Relaxed point defects in GaSc3O6 (Ia-3)

Each is one defect in a periodic cell, named by the atoms that it adds and removes. Nearby atoms may have rearranged, and its site needn't be the most stable one. Unless it was free, the lattice is the bulk crystal's, which may come from another functional.

One O vacancy (Ga8O47Sc24, charge +2), loosely relaxed in r2SCAN:
79
Lattice="0 0 -9.6992 0 9.6992 0 9.6992 0 0" pbc="T T T"
Sc 7.261 5.205 -9.696
Sc 4.846 2.429 -9.31
Sc 9.688 7.278 -9.34
O 1 3.366 -8.582
O 6.371 3.672 -8.582
O 1.528 6.022 -8.617
O 3.757 8.111 -8.579
O 8.169 8.541 -8.595
O 8.622 1.544 -8.523
O 5.927 6.396 -8.536
O 3.304 1.172 -8.378
O 3.621 3.762 -8.152
O 6.023 1.073 -8.148
O 8.51 5.949 -8.147
O 1.195 8.611 -8.133
Ga 2.232 2.507 -7.436
Sc 4.592 9.496 -7.418
Ga 7.288 2.408 -7.278
Sc 0.329 4.894 -7.269
Sc 5.177 4.863 -7.283
Ga 2.399 7.256 -7.3
Ga 7.297 7.253 -7.273
Sc 9.356 9.695 -7.273
O 1.296 1.135 -6.385
O 8.5 3.754 -6.391
O 3.667 6.017 -6.414
O 6.078 8.565 -6.4
O 5.833 3.19 -6.019
O 1.56 3.688 -5.979
O 1.097 6.414 -6.016
O 8.635 8.152 -6.016
O 3.403 8.673 -5.955
O 8.203 1.166 -5.931
O 6.375 5.976 -5.943
Sc 0.007 2.437 -5.194
Sc 4.877 7.28 -5.193
Sc 7.284 4.486 -4.855
Sc 2.426 5.229 -4.855
Sc 2.336 0.254 -4.786
Sc 7.314 9.329 -4.838
Sc 9.675 7.246 -4.479
Sc 4.968 2.484 -4.345
O 3.317 3.663 -3.777
O 8.138 6.004 -3.77
O 6.458 1.174 -3.723
O 1.083 1.526 -3.653
O 8.611 3.296 -3.677
O 3.756 6.403 -3.686
O 5.965 8.151 -3.677
O 1.533 8.497 -3.747
O 3.718 1.05 -3.519
O 6.04 3.77 -3.27
O 1.172 5.933 -3.301
O 8.542 8.591 -3.287
Ga 2.4 2.45 -2.449
Ga 7.307 2.409 -2.394
Sc 4.469 4.864 -2.415
Sc 9.323 4.852 -2.425
Ga 2.422 7.26 -2.413
Ga 7.282 7.268 -2.42
Sc 0.35 9.682 -2.393
Sc 5.228 9.684 -2.437
O 1.159 3.756 -1.573
O 6.017 5.929 -1.561
O 3.674 8.633 -1.564
O 8.538 1.074 -1.537
O 5.923 1.542 -1.162
O 3.743 3.279 -1.178
O 8.6 6.396 -1.167
O 1.106 8.159 -1.151
O 1.596 1.185 -1.076
O 8.136 3.671 -1.09
O 3.292 6.023 -1.106
O 6.401 8.528 -1.093
Sc 9.674 2.428 -0.395
Sc 4.868 7.257 -0.41
Sc 7.283 0.359 -0.001
Sc 2.402 4.51 -0.038
Sc 2.414 9.344 -0.001

One O vacancy (Ga8O47Sc24, charge +1, atomic moments summing to 0.5 μB), loosely relaxed in r2SCAN:
79
Lattice="0 0 -9.6992 0 9.6992 0 9.6992 0 0" pbc="T T T"
Sc 4.851 2.429 -9.325
Sc 9.696 7.274 -9.339
O 6.392 3.674 -8.594
O 1.538 6.018 -8.613
O 8.161 8.533 -8.604
O 3.308 1.168 -8.509
O 8.618 1.544 -8.527
O 1.065 3.317 -8.541
O 5.936 6.395 -8.535
O 3.765 8.137 -8.544
O 3.659 3.766 -8.161
O 6.021 1.084 -8.147
O 8.519 5.945 -8.148
O 1.182 8.609 -8.146
Ga 7.281 2.414 -7.279
Ga 2.341 2.464 -7.338
Sc 0.345 4.87 -7.272
Sc 5.198 4.855 -7.283
Ga 2.414 7.267 -7.286
Ga 7.285 7.262 -7.277
Sc 4.536 9.608 -7.334
Sc 9.344 9.695 -7.276
O 1.233 1.1 -6.38
O 8.508 3.753 -6.398
O 3.671 5.971 -6.404
O 6.047 8.58 -6.407
O 5.882 3.246 -6.024
O 1.094 6.41 -6.02
O 8.62 8.15 -6.019
O 3.336 8.591 -5.957
O 8.172 1.166 -5.94
O 1.531 3.69 -5.944
O 6.387 5.996 -5.943
Sc 9.697 2.428 -5.2
Sc 4.861 7.276 -5.209
Sc 7.276 4.482 -4.855
Sc 2.422 5.222 -4.851
Sc 2.395 0.317 -4.822
Sc 7.288 9.329 -4.85
Sc 9.688 7.262 -4.481
Sc 4.904 2.441 -4.425
O 3.311 3.667 -3.775
O 8.145 6.01 -3.768
O 1.556 8.523 -3.76
O 6.429 1.171 -3.739
O 1.088 1.539 -3.665
O 8.602 3.294 -3.677
O 3.756 6.401 -3.684
O 5.952 8.147 -3.682
O 3.697 1.071 -3.397
O 6.015 3.748 -3.301
O 1.171 5.941 -3.3
O 8.537 8.601 -3.298
Ga 2.413 2.435 -2.438
Ga 7.293 2.412 -2.407
Sc 9.328 4.849 -2.427
Sc 4.473 4.856 -2.422
Ga 2.426 7.27 -2.42
Ga 7.279 7.271 -2.425
Sc 0.361 9.691 -2.411
Sc 5.226 9.686 -2.432
O 1.165 3.757 -1.557
O 6.017 5.932 -1.56
O 3.68 8.62 -1.553
O 8.538 1.081 -1.541
O 5.935 1.545 -1.167
O 3.751 3.286 -1.178
O 8.604 6.396 -1.171
O 1.098 8.153 -1.166
O 1.574 1.176 -1.083
O 8.144 3.673 -1.09
O 3.297 6.022 -1.101
O 6.402 8.526 -1.093
Sc 9.691 2.425 -0.376
Sc 4.86 7.263 -0.386
Sc 7.281 0.362 -0.001
Sc 2.416 4.497 -0.019
Sc 7.268 5.21 0
Sc 2.418 9.336 -0.002

One Sc vacancy (Ga8O48Sc23, charge -3), loosely relaxed in r2SCAN:
79
Lattice="0 0 -9.6992 0 9.6992 0 9.6992 0 0" pbc="T T T"
Sc 7.248 0.379 -9.656
Sc 2.447 4.474 -9.697
Sc 7.266 5.225 -9.69
Sc 2.487 9.331 -9.583
Sc 0.018 7.28 -9.329
Sc 4.825 2.325 -9.238
O 3.191 1.258 -8.667
O 6.414 3.716 -8.603
O 1.504 5.99 -8.622
O 3.607 7.907 -8.631
O 8.158 8.52 -8.614
O 8.679 1.534 -8.547
O 1.09 3.316 -8.533
O 5.951 6.399 -8.535
O 6.121 1.149 -8.189
O 3.696 3.798 -8.169
O 8.519 5.955 -8.138
O 1.132 8.61 -8.135
Sc 9.324 0.001 -7.275
Ga 2.45 2.395 -7.29
Ga 7.254 2.398 -7.281
Sc 0.362 4.85 -7.276
Sc 5.232 4.85 -7.277
Ga 2.448 7.303 -7.263
Ga 7.254 7.301 -7.27
O 1.133 1.088 -6.416
O 8.52 3.742 -6.413
O 3.696 5.901 -6.38
O 6.121 8.549 -6.363
O 5.952 3.302 -6.016
O 1.09 6.384 -6.019
O 8.679 8.165 -6.004
O 8.156 1.179 -5.937
O 3.608 1.791 -5.922
O 1.503 3.707 -5.931
O 6.413 5.982 -5.946
O 3.19 8.439 -5.887
Sc 4.826 7.376 -5.313
Sc 0.017 2.417 -5.223
Sc 2.49 0.367 -4.969
Sc 7.271 4.475 -4.861
Sc 2.443 5.224 -4.855
Sc 7.248 9.319 -4.895
Sc 4.825 2.411 -4.513
Sc 0.023 7.293 -4.473
O 6.411 1.17 -3.762
O 8.157 6.017 -3.758
O 1.112 1.545 -3.701
O 8.617 3.301 -3.68
O 3.294 3.699 -3.735
O 3.77 6.41 -3.682
O 5.925 8.151 -3.678
O 1.546 8.542 -3.735
O 3.698 1.071 -3.307
O 6.027 3.758 -3.303
O 1.174 5.944 -3.295
O 8.528 8.596 -3.287
Sc 5.231 0 -2.427
Ga 2.448 2.398 -2.431
Ga 7.264 2.413 -2.424
Sc 4.483 4.849 -2.426
Sc 9.337 4.849 -2.427
Ga 2.448 7.301 -2.424
Ga 7.264 7.287 -2.428
Sc 0.394 9.698 -2.427
O 8.528 1.102 -1.565
O 1.174 3.754 -1.558
O 6.026 5.941 -1.553
O 3.698 8.628 -1.545
O 5.925 1.547 -1.173
O 3.77 3.287 -1.172
O 8.616 6.395 -1.173
O 1.112 8.152 -1.152
O 1.544 1.158 -1.118
O 8.156 3.683 -1.094
O 3.293 6.001 -1.121
O 6.41 8.53 -1.09
Sc 0.022 2.406 -0.379
Sc 4.826 7.285 -0.34

One Sc vacancy (Ga8O48Sc23, charge -2, atomic moments summing to 0.9 μB), loosely relaxed in r2SCAN:
79
Lattice="0 0 -9.6992 0 9.6992 0 9.6992 0 0" pbc="T T T"
Sc 7.278 0.349 -9.688
Sc 2.487 9.326 -9.586
Sc 0.024 7.267 -9.346
Sc 4.785 2.329 -9.247
O 3.206 1.246 -8.65
O 6.41 3.654 -8.599
O 1.504 5.989 -8.628
O 3.614 7.902 -8.627
O 8.156 8.512 -8.628
O 8.638 1.537 -8.539
O 1.093 3.299 -8.523
O 5.955 6.371 -8.547
O 3.695 3.803 -8.176
O 8.523 5.932 -8.159
O 6.119 1.117 -8.1
O 1.125 8.609 -8.144
Ga 2.449 2.387 -7.286
Sc 0.372 4.848 -7.277
Sc 5.224 4.848 -7.275
Ga 2.449 7.311 -7.269
Ga 7.286 7.264 -7.32
Sc 9.323 9.698 -7.277
Ga 7.284 2.43 -7.235
O 1.124 1.09 -6.41
O 8.521 3.763 -6.395
O 3.693 5.895 -6.38
O 6.116 8.578 -6.449
O 5.955 3.327 -6.005
O 6.407 6.047 -5.951
O 1.093 6.402 -6.031
O 8.629 8.157 -6.014
O 8.157 1.184 -5.924
O 3.613 1.798 -5.925
O 1.501 3.714 -5.921
O 3.209 8.457 -5.902
Sc 4.779 7.368 -5.302
Sc 0.025 2.432 -5.208
Sc 2.485 0.374 -4.965
Sc 2.433 5.224 -4.851
Sc 7.281 9.352 -4.858
Sc 7.269 4.501 -4.843
Sc 4.824 2.429 -4.502
Sc 0.026 7.291 -4.483
O 8.158 6.028 -3.76
O 6.418 1.176 -3.743
O 1.115 1.549 -3.696
O 8.609 3.311 -3.677
O 3.29 3.701 -3.728
O 3.771 6.417 -3.688
O 5.932 8.168 -3.721
O 1.547 8.541 -3.745
O 3.701 1.078 -3.308
O 6.029 3.763 -3.292
O 1.169 5.946 -3.3
O 8.533 8.612 -3.3
Sc 0.409 0.001 -2.425
Sc 5.22 0 -2.425
Ga 2.448 2.399 -2.424
Ga 7.264 2.417 -2.413
Sc 4.482 4.849 -2.427
Sc 9.341 4.849 -2.425
Ga 2.448 7.3 -2.428
Ga 7.265 7.28 -2.44
O 8.53 1.087 -1.551
O 1.171 3.752 -1.554
O 6.028 5.936 -1.559
O 3.701 8.623 -1.545
O 3.771 3.283 -1.161
O 8.608 6.389 -1.176
O 1.115 8.147 -1.16
O 1.549 1.16 -1.107
O 5.93 1.529 -1.132
O 8.157 3.668 -1.094
O 3.289 5.998 -1.125
O 6.419 8.522 -1.11
Sc 0.026 2.406 -0.37
Sc 4.823 7.274 -0.351
Sc 2.431 4.477 -0.002
Sc 7.271 5.196 -0.01

One interstitial O atom (Ga8O49Sc24, charge -2), loosely relaxed in r2SCAN:
81
Lattice="0 0 -9.6992 0 9.6992 0 9.6992 0 0" pbc="T T T"
Sc 2.385 4.467 -9.684
Sc 7.259 5.231 -9.654
O 9.665 9.692 -9.677
Sc 2.241 9.338 -9.626
Sc 4.823 2.389 -9.313
Sc 9.624 7.43 -9.313
O 3.236 1.153 -8.574
O 6.311 3.706 -8.598
O 1.507 5.982 -8.599
O 8.442 1.746 -8.467
O 1.069 3.262 -8.513
O 5.876 6.383 -8.488
O 3.7 8.146 -8.499
O 7.92 8.496 -8.441
O 5.955 1.075 -8.13
O 3.638 3.741 -8.118
O 8.498 5.971 -8.116
O 1.174 8.473 -7.921
Sc 9.311 0.045 -7.396
Ga 2.388 2.414 -7.251
Sc 0.328 4.851 -7.281
Sc 5.161 4.855 -7.267
Sc 4.44 9.681 -7.258
Ga 7.188 2.448 -7.245
Ga 2.398 7.219 -7.228
Ga 7.225 7.27 -7.188
O 1.127 1.097 -6.405
O 8.488 3.796 -6.356
O 3.639 5.934 -6.355
O 5.966 8.627 -6.31
O 3.718 1.546 -6.003
O 5.905 3.318 -5.999
O 1.043 6.34 -5.965
O 8.601 8.168 -5.954
O 8.117 1.173 -5.938
O 1.52 3.665 -5.925
O 6.356 6.029 -5.905
O 3.286 8.516 -5.875
Sc 9.653 2.41 -5.201
Sc 4.817 7.294 -5.162
Sc 2.361 0.354 -4.818
Sc 7.269 4.51 -4.824
Sc 2.374 5.189 -4.817
Sc 7.28 9.342 -4.821
Sc 4.825 2.403 -4.48
Sc 9.687 7.288 -4.438
O 6.356 1.183 -3.767
O 1.042 1.531 -3.685
O 8.599 3.358 -3.675
O 3.286 3.669 -3.736
O 8.122 6.034 -3.717
O 1.526 8.525 -3.7
O 3.737 6.381 -3.64
O 5.923 8.15 -3.639
O 3.674 1.071 -3.331
O 6.002 3.763 -3.287
O 1.152 5.9 -3.287
O 8.514 8.602 -3.234
Ga 2.42 2.428 -2.45
Sc 5.201 0.015 -2.384
Ga 7.244 2.479 -2.417
Sc 4.482 4.844 -2.374
Sc 9.312 4.848 -2.361
Ga 2.454 7.249 -2.398
Ga 7.251 7.282 -2.391
Sc 0.331 9.649 -2.24
O 8.467 1.227 -1.72
O 1.143 3.732 -1.522
O 6.005 5.953 -1.522
O 3.687 8.627 -1.504
O 1.72 1.206 -1.198
O 3.767 3.314 -1.153
O 1.203 7.944 -1.175
O 5.938 1.549 -1.142
O 8.573 6.436 -1.128
O 6.405 8.543 -1.069
O 8.137 3.714 -1.041
O 3.334 5.992 -1.041
Sc 0.018 2.274 -0.33
Sc 4.821 7.307 -0.326
Sc 7.4 0.357 -0.02

One interstitial O atom (Ga8O49Sc24, charge -1, atomic moments summing to 0.9 μB), loosely relaxed in r2SCAN:
81
Lattice="0 0 -9.6992 0 9.6992 0 9.6992 0 0" pbc="T T T"
Sc 7.36 0.367 -9.698
Sc 2.406 4.472 -9.683
Sc 7.238 5.226 -9.657
O 9.664 9.697 -9.672
Sc 2.282 9.329 -9.644
Sc 4.82 2.397 -9.313
Sc 9.639 7.334 -9.319
O 3.236 1.153 -8.577
O 6.312 3.703 -8.595
O 1.505 5.987 -8.599
O 8.453 1.739 -8.455
O 1.076 3.279 -8.507
O 5.892 6.406 -8.483
O 3.689 8.142 -8.502
O 7.996 8.5 -8.466
O 5.957 1.066 -8.14
O 3.642 3.743 -8.118
O 8.495 5.95 -8.12
O 1.134 8.507 -7.99
Sc 9.282 0.057 -7.316
Sc 0.328 4.847 -7.262
Sc 5.165 4.86 -7.267
Sc 4.442 9.68 -7.258
Ga 2.396 2.416 -7.247
Ga 7.189 2.455 -7.239
Ga 2.393 7.231 -7.239
Ga 7.237 7.265 -7.192
O 1.125 1.098 -6.398
O 3.639 5.939 -6.364
O 8.49 3.794 -6.348
O 5.978 8.619 -6.331
O 3.726 1.543 -6.001
O 5.904 3.317 -5.996
O 1.054 6.365 -5.985
O 8.594 8.17 -5.956
O 8.112 1.182 -5.916
O 1.521 3.667 -5.921
O 6.357 6.028 -5.902
O 3.269 8.515 -5.897
Sc 9.656 2.426 -5.19
Sc 4.814 7.296 -5.172
Sc 2.376 0.356 -4.827
Sc 7.266 4.504 -4.817
Sc 2.378 5.194 -4.823
Sc 7.265 9.341 -4.814
Sc 4.827 2.402 -4.47
Sc 9.684 7.272 -4.45
O 6.372 1.183 -3.744
O 1.049 1.528 -3.683
O 8.589 3.333 -3.655
O 3.285 3.67 -3.739
O 8.12 6.031 -3.719
O 1.529 8.517 -3.724
O 3.739 6.382 -3.644
O 5.916 8.155 -3.639
O 3.664 1.079 -3.311
O 6.002 3.759 -3.278
O 1.151 5.903 -3.294
O 8.516 8.6 -3.242
Sc 5.199 0.018 -2.383
Ga 2.406 2.432 -2.447
Ga 7.246 2.469 -2.401
Sc 4.476 4.838 -2.374
Sc 9.314 4.851 -2.379
Ga 2.451 7.242 -2.401
Ga 7.245 7.282 -2.393
Sc 0.361 9.64 -2.323
O 8.509 1.194 -1.654
O 1.147 3.747 -1.521
O 6 5.954 -1.523
O 3.685 8.63 -1.503
O 1.647 1.198 -1.173
O 3.752 3.292 -1.157
O 1.19 7.958 -1.186
O 5.953 1.556 -1.14
O 8.566 6.419 -1.134
O 6.404 8.545 -1.064
O 8.138 3.71 -1.041
O 3.33 5.995 -1.046
Sc 0.003 2.363 -0.322
Sc 4.822 7.299 -0.327

One interstitial Sc atom (Ga8O48Sc25, charge +3), loosely relaxed in r2SCAN:
81
Lattice="0 0 -9.6992 0 9.6992 0 9.6992 0 0" pbc="T T T"
Sc 4.891 2.423 -9.376
Sc 9.682 7.286 -9.356
O 3.311 1.123 -8.647
O 8.825 1.412 -8.604
O 1.074 3.303 -8.563
O 6.441 3.659 -8.605
O 1.544 6.061 -8.605
O 3.743 8.099 -8.557
O 8.071 8.473 -8.575
O 5.94 6.384 -8.543
Sc 1.287 1.278 -8.418
O 1.096 8.819 -8.285
O 6.067 1.096 -8.159
O 3.721 3.802 -8.166
O 8.529 5.934 -8.159
Sc 0.327 4.89 -7.274
Sc 5.277 4.881 -7.278
Ga 2.477 7.218 -7.272
Ga 7.221 7.227 -7.272
Sc 4.505 9.657 -7.301
Ga 7.22 2.43 -7.223
Sc 9.121 9.504 -7.154
Ga 2.823 2.839 -6.88
O 1.123 1.054 -6.392
O 8.529 3.721 -6.414
O 3.692 5.903 -6.394
O 5.997 8.6 -6.4
O 8.098 1.144 -5.958
O 3.792 1.546 -5.992
O 5.905 3.307 -6.01
O 1.096 6.438 -6.039
O 8.515 8.043 -5.959
O 3.286 8.528 -5.981
O 1.537 3.715 -5.898
O 6.394 6.016 -5.939
Sc 9.656 2.398 -5.197
Sc 4.85 7.269 -5.21
Sc 2.425 0.326 -4.814
Sc 7.269 4.49 -4.85
Sc 2.424 5.274 -4.82
Sc 7.226 9.302 -4.804
Sc 9.692 7.272 -4.467
Sc 4.88 2.422 -4.429
O 6.387 1.158 -3.764
O 3.308 3.691 -3.798
O 8.138 6.023 -3.766
O 1.544 8.528 -3.767
O 8.601 3.3 -3.704
O 3.762 6.392 -3.685
O 5.937 8.133 -3.676
O 1.098 1.542 -3.635
O 3.663 1.093 -3.266
O 6.017 3.758 -3.309
O 1.159 5.937 -3.314
O 8.531 8.608 -3.286
Ga 7.228 2.427 -2.479
Ga 2.434 2.476 -2.482
Sc 9.304 4.894 -2.474
Ga 2.43 7.221 -2.475
Sc 4.494 4.847 -2.435
Ga 7.274 7.271 -2.429
Sc 0.348 9.677 -2.411
Sc 5.234 9.69 -2.432
O 3.744 8.513 -1.656
O 8.478 1.125 -1.633
O 1.146 3.74 -1.596
O 6.027 5.934 -1.567
O 5.938 1.539 -1.174
O 3.725 3.285 -1.174
O 8.049 3.738 -1.184
O 8.61 6.412 -1.171
O 1.127 8.066 -1.226
O 3.304 5.996 -1.103
O 6.417 8.529 -1.093
O 1.417 1.094 -0.88
Sc 9.507 2.539 -0.574
Sc 4.9 7.224 -0.398
Sc 2.546 9.12 -0.199
Sc 7.291 0.344 -0.021
Sc 2.405 4.503 -0.046
Sc 7.272 5.231 -0.011

One interstitial Sc atom (Ga8O48Sc25, charge +2, atomic moments summing to 0.8 μB), loosely relaxed in r2SCAN:
81
Lattice="0 0 -9.6992 0 9.6992 0 9.6992 0 0" pbc="T T T"
Sc 4.883 2.411 -9.385
Sc 9.689 7.302 -9.348
O 3.419 1.025 -8.779
O 0.922 3.417 -8.675
O 8.833 1.43 -8.579
O 6.449 3.663 -8.606
O 1.546 6.083 -8.6
O 5.948 6.383 -8.55
O 3.743 8.054 -8.552
O 8.078 8.474 -8.594
Sc 1.389 1.386 -8.314
O 1.122 8.83 -8.27
O 6.086 1.1 -8.156
O 3.724 3.829 -8.199
O 8.523 5.946 -8.153
Sc 0.316 4.879 -7.289
Sc 5.278 4.882 -7.286
Ga 2.464 7.231 -7.268
Ga 7.229 7.231 -7.28
Sc 4.514 9.651 -7.328
Ga 7.234 2.432 -7.238
Sc 9.136 9.531 -7.171
Ga 2.868 2.867 -6.834
O 8.521 3.717 -6.407
O 3.689 5.89 -6.386
O 6.001 8.589 -6.412
O 1.027 0.92 -6.282
O 8.056 1.148 -5.96
O 3.831 1.501 -5.979
O 5.893 3.314 -6.014
O 1.096 6.444 -6.037
O 8.512 8.05 -5.971
O 3.294 8.519 -5.982
O 1.503 3.721 -5.871
O 6.396 6.016 -5.942
Sc 9.653 2.372 -5.187
Sc 4.846 7.262 -5.218
Sc 7.264 4.482 -4.856
Sc 2.413 0.314 -4.82
Sc 2.416 5.274 -4.818
Sc 7.224 9.302 -4.814
Sc 9.691 7.283 -4.475
Sc 4.885 2.413 -4.426
O 6.386 1.15 -3.754
O 3.317 3.686 -3.81
O 8.135 6.023 -3.772
O 1.549 8.521 -3.754
O 8.591 3.289 -3.701
O 3.76 6.394 -3.685
O 5.931 8.132 -3.677
O 1.102 1.544 -3.616
O 3.666 1.094 -3.257
O 6.018 3.758 -3.306
O 1.153 5.946 -3.317
O 8.532 8.612 -3.29
Ga 7.232 2.421 -2.473
Ga 2.436 2.462 -2.469
Sc 9.305 4.886 -2.478
Ga 2.424 7.227 -2.47
Sc 4.485 4.845 -2.439
Ga 7.276 7.273 -2.427
Sc 0.355 9.687 -2.398
Sc 5.228 9.688 -2.417
O 3.732 8.51 -1.651
O 8.476 1.107 -1.623
O 1.151 3.739 -1.645
O 6.026 5.929 -1.568
O 5.948 1.546 -1.179
O 3.722 3.293 -1.182
O 8.052 3.729 -1.191
O 8.615 6.41 -1.171
O 1.109 8.076 -1.226
O 3.291 5.998 -1.112
O 6.413 8.529 -1.089
O 1.432 1.119 -0.869
Sc 9.533 2.529 -0.566
Sc 4.889 7.223 -0.398
Sc 2.531 9.134 -0.169
Sc 7.304 0.352 -0.013
Sc 2.375 4.512 -0.049
Sc 7.287 5.225 -0.012

One interstitial Ga atom (Ga9O48Sc24, charge +3), loosely relaxed in r2SCAN:
81
Lattice="0 0 -9.6992 0 9.6992 0 9.6992 0 0" pbc="T T T"
Sc 4.88 2.426 -9.363
Sc 9.682 7.292 -9.355
O 3.212 1.148 -8.59
O 8.891 1.386 -8.609
O 6.439 3.653 -8.603
O 1.545 6.055 -8.605
O 8.078 8.48 -8.568
Ga 1.252 1.245 -8.453
O 1.122 3.206 -8.545
O 5.939 6.382 -8.536
O 3.738 8.107 -8.546
O 1.094 8.887 -8.315
O 6.059 1.095 -8.157
O 3.717 3.79 -8.156
O 8.537 5.932 -8.158
Sc 0.339 4.878 -7.273
Sc 5.262 4.872 -7.273
Ga 2.497 7.204 -7.263
Ga 7.228 7.231 -7.267
Sc 4.49 9.664 -7.281
Ga 7.207 2.438 -7.206
Sc 9.148 9.529 -7.158
Ga 2.72 2.722 -6.983
O 1.15 1.111 -6.491
O 8.53 3.728 -6.419
O 3.698 5.912 -6.39
O 5.995 8.608 -6.393
O 8.106 1.156 -5.965
O 3.79 1.546 -5.99
O 5.915 3.31 -6.003
O 1.099 6.435 -6.047
O 8.527 8.06 -5.962
O 3.281 8.527 -5.973
O 1.545 3.711 -5.909
O 6.395 6.019 -5.937
Sc 9.666 2.418 -5.211
Sc 4.856 7.27 -5.202
Sc 2.427 0.338 -4.825
Sc 7.273 4.5 -4.844
Sc 2.429 5.258 -4.828
Sc 7.234 9.31 -4.805
Sc 0 7.274 -4.47
Sc 4.869 2.428 -4.44
O 6.384 1.165 -3.765
O 3.309 3.694 -3.785
O 8.144 6.03 -3.759
O 1.545 8.535 -3.768
O 8.609 3.306 -3.707
O 3.764 6.392 -3.682
O 5.944 8.14 -3.671
O 1.097 1.541 -3.645
O 3.655 1.094 -3.266
O 6.021 3.761 -3.309
O 1.166 5.937 -3.317
O 8.538 8.612 -3.282
Ga 7.232 2.433 -2.474
Ga 2.439 2.489 -2.489
Sc 9.312 4.894 -2.469
Ga 2.436 7.227 -2.47
Sc 4.501 4.853 -2.431
Ga 7.277 7.274 -2.426
Sc 0.348 9.678 -2.409
Sc 5.234 9.695 -2.429
O 8.483 1.131 -1.625
O 1.157 3.738 -1.589
O 6.032 5.94 -1.561
O 3.743 8.524 -1.64
O 5.935 1.541 -1.166
O 3.731 3.279 -1.172
O 8.062 3.738 -1.174
O 8.614 6.417 -1.165
O 1.134 8.076 -1.222
O 3.309 5.993 -1.094
O 6.421 8.535 -1.088
O 1.397 1.098 -0.823
Sc 9.53 2.539 -0.555
Sc 4.899 7.229 -0.39
Sc 2.542 9.146 -0.174
Sc 7.295 0.346 -0.022
Sc 2.424 4.49 -0.036
Sc 7.274 5.231 -0.004

One interstitial Ga atom (Ga9O48Sc24, charge +1), loosely relaxed in r2SCAN:
81
Lattice="0 0 -9.6992 0 9.6992 0 9.6992 0 0" pbc="T T T"
Sc 4.859 2.43 -9.363
Sc 9.692 7.235 -9.325
O 3.251 1.189 -8.575
O 6.35 3.704 -8.633
O 1.52 5.935 -8.625
O 3.758 8.143 -8.556
O 8.127 8.522 -8.631
O 8.431 1.67 -8.531
O 1.131 3.245 -8.507
O 5.949 6.422 -8.537
Ga 1.325 1.316 -8.373
O 5.939 1.074 -8.181
O 3.713 3.811 -8.145
O 8.512 5.926 -8.146
O 1.172 8.428 -8.033
Ga 7.226 2.451 -7.284
Sc 0.339 4.856 -7.268
Sc 5.259 4.902 -7.283
Ga 7.259 7.26 -7.275
Sc 9.211 9.624 -7.294
Sc 4.481 9.651 -7.295
Ga 2.419 7.225 -7.25
Ga 2.764 2.766 -6.943
O 1.182 1.116 -6.448
O 8.526 3.765 -6.387
O 3.67 5.932 -6.395
O 6.015 8.604 -6.408
O 3.806 1.56 -5.994
O 5.933 3.306 -6.033
O 1.07 6.347 -5.997
O 8.574 8.099 -6.015
O 8.141 1.144 -5.947
O 1.56 3.706 -5.892
O 6.397 6.025 -5.934
O 3.317 8.524 -5.936
Sc 9.651 2.406 -5.222
Sc 4.853 7.28 -5.208
Sc 2.433 0.337 -4.845
Sc 7.282 4.492 -4.849
Sc 2.418 5.255 -4.798
Sc 7.273 9.317 -4.843
Sc 9.687 7.259 -4.486
Sc 4.905 2.416 -4.446
O 6.425 1.163 -3.753
O 1.077 1.519 -3.764
O 3.309 3.667 -3.769
O 8.144 6.014 -3.757
O 1.556 8.509 -3.774
O 8.606 3.293 -3.687
O 3.767 6.394 -3.676
O 5.946 8.142 -3.685
O 3.707 1.067 -3.354
O 6.027 3.766 -3.306
O 1.166 5.946 -3.279
O 8.532 8.595 -3.31
Ga 2.453 2.415 -2.477
Sc 0.378 9.689 -2.466
Ga 7.263 2.425 -2.443
Sc 4.495 4.852 -2.421
Sc 9.319 4.857 -2.428
Ga 2.428 7.256 -2.441
Ga 7.28 7.277 -2.423
Sc 5.217 9.684 -2.439
O 8.527 1.07 -1.573
O 1.146 3.755 -1.556
O 6.017 5.944 -1.558
O 3.687 8.571 -1.602
O 1.672 1.168 -1.272
O 5.929 1.554 -1.191
O 3.768 3.314 -1.177
O 8.598 6.391 -1.171
O 1.074 8.126 -1.177
O 8.102 3.683 -1.128
O 3.295 6.013 -1.095
O 6.394 8.53 -1.105
Sc 9.631 2.405 -0.485
Sc 4.86 7.273 -0.384
Sc 2.41 9.213 -0.076
Sc 7.238 0.376 -0.011
Sc 2.409 4.478 -0.05
Sc 7.264 5.214 -0.017
